Relaxed crystal structures

Cs3Ag3As2 (R-3m), relaxed in r2SCAN+rVV10:
{"group": "R-3m", "cell": {"a": 6.367, "c": 21.974}, "sites": [["Cs", "3a", 0, 0, 0], ["Cs", "6c", 0, 0, 0.4094], ["Ag", "9d", 0.5, 0, 0.5], ["As", "6c", 0, 0, 0.2463]]}

Cs3Cu3P2 (R-3m), relaxed in r2SCAN+rVV10:
{"group": "R-3m", "cell": {"a": 6.15, "c": 20.456}, "sites": [["Cs", "3a", 0, 0, 0], ["Cs", "6c", 0, 0, 0.4082], ["Cu", "9d", 0.5, 0, 0.5], ["P", "6c", 0, 0, 0.2321]]}

Rb3Cu3As2 (R-3m), relaxed in r2SCAN+rVV10:
{"group": "R-3m", "cell": {"a": 5.944, "c": 20.658}, "sites": [["Rb", "3a", 0, 0, 0], ["Rb", "6c", 0, 0, 0.4108], ["Cu", "9d", 0.5, 0, 0.5], ["As", "6c", 0, 0, 0.2429]]}

K3Cu3N2 (R-3m), relaxed in r2SCAN+rVV10:
{"group": "R-3m", "cell": {"a": 5.309, "c": 16.998}, "sites": [["K", "3a", 0, 0, 0], ["K", "6c", 0, 0, 0.3959], ["Cu", "9d", 0.5, 0, 0.5], ["N", "6c", 0, 0, 0.2324]]}

Rb3Cu3P2 (R-3m), relaxed in r2SCAN+rVV10:
{"group": "R-3m", "cell": {"a": 5.862, "c": 20.126}, "sites": [["Rb", "3a", 0, 0, 0], ["Rb", "6c", 0, 0, 0.4087], ["Cu", "9d", 0.5, 0, 0.5], ["P", "6c", 0, 0, 0.2387]]}

K3Cu3P2 (R-3m), relaxed in r2SCAN:
{"group": "R-3m", "cell": {"a": 5.673, "c": 19.916}, "sites": [["K", "3a", 0, 0, 0], ["K", "6c", 0, 0, 0.4084], ["Cu", "9d", 0.5, 0, 0.5], ["P", "6c", 0, 0, 0.243]]}
